Relaxed structures: Li4PbSe2I2

The amount of Sb in Li4PbSe2I2 was varied, by putting it in place of one Se atom in cells of 36 and 18 atoms. In each cell the atoms and the lattice relaxed.

Li4PbSe2I2 (P4/mmm), relaxed in r2SCAN+D3(BJ) (VASP):
{"group": "P4/mmm", "cell": {"a": 4.649, "c": 11.274}, "sites": [["I", "1a", 0, 0, 0], ["I", "1b", 0, 0, 0.5], ["Li", "4i", 0, 0.5, 0.1676], ["Pb", "1d", 0.5, 0.5, 0.5], ["Se", "2h", 0.5, 0.5, 0.2379]]}

Sb substituting for Se in Li4PbSe2I2 (P4/mmm), 12.5% Sb, spin-polarized, relaxed in PBEsol (GPAW):
{"group": "I4mm", "cell": {"a": 9.414, "c": 22.399}, "sites": [["I", "8c", 0.2435, 0.2435, 0.7479], ["I", "8c", 0.2471, 0.2471, 0.0084], ["Li", "8d", 0, 0.2487, 0.8378], ["Li", "8d", 0, 0.2496, 0.6625], ["Li", "8d", 0, 0.251, 0.1653], ["Li", "8d", 0, 0.2663, 0.3264], ["Pb", "2a", 0, 0, 0.0043], ["Pb", "2a", 0, 0, 0.4956], ["Pb", "4b", 0, 0.5, 0.0011], ["Sb", "2a", 0, 0, 0.3676], ["Se", "2a", 0, 0, 0.1359], ["Se", "2a", 0, 0, 0.625], ["Se", "2a", 0, 0, 0.8723], ["Se", "4b", 0, 0.5, 0.1321], ["Se", "4b", 0, 0.5, 0.3701]]}

Sb substituting for Se in Li4PbSe2I2 (P4/mmm), 25% Sb, spin-polarized, relaxed in PBEsol (GPAW):
18
Lattice="-4.6689 4.6853 0.0238 -4.6823 -4.6988 -0.0614 4.7198 0.1068 11.2388" pbc="T T T"
Li -4.91 -2.555 1.545
Li -6.912 -0.072 1.451
Sb -2.356 -2.272 2.572
Li -3.628 0.274 2.714
Se -2.418 2.445 2.671
Li 0.075 -1.09 2.955
Pb -2.241 -2.469 5.5
I -4.4 0.12 5.641
Pb -1.905 2.373 5.551
I 0.164 -0.182 5.714
Se -2.301 -2.385 8.383
Se -2.22 2.358 8.449
Li 0.087 -2.376 9.175
Li -2.27 -0.005 9.183
Li 2.431 -0.03 9.329
Li 0.06 2.321 9.404
I 0.043 -0.103 11.024
I -4.578 0.009 11.038

Sb substituting for Se in Li4PbSe2I2 (P4/mmm), 25% Sb, spin-polarized, relaxed in r2SCAN+D3(BJ) (VASP):
18
Lattice="-4.6789 4.6853 0.0082 -4.6972 -4.7033 -0.0649 4.7552 0.0947 11.2586" pbc="T T T"
Li -6.919 -0.096 1.445
Li -4.908 -2.559 1.543
Sb -2.357 -2.299 2.563
Li -3.557 0.257 2.628
Se -2.4 2.432 2.647
Li -4.592 3.526 2.908
Pb -2.267 -2.458 5.541
I -4.44 0.099 5.646
Pb -1.966 2.375 5.568
I 0.142 -0.166 5.692
Se -2.275 -2.39 8.424
Se -2.199 2.351 8.479
Li 0.115 -2.377 9.202
Li -2.255 -0.01 9.203
Li 2.463 -0.033 9.362
Li 0.089 2.322 9.413
I 0.067 -0.091 11.035
I -4.57 -0.002 11.04
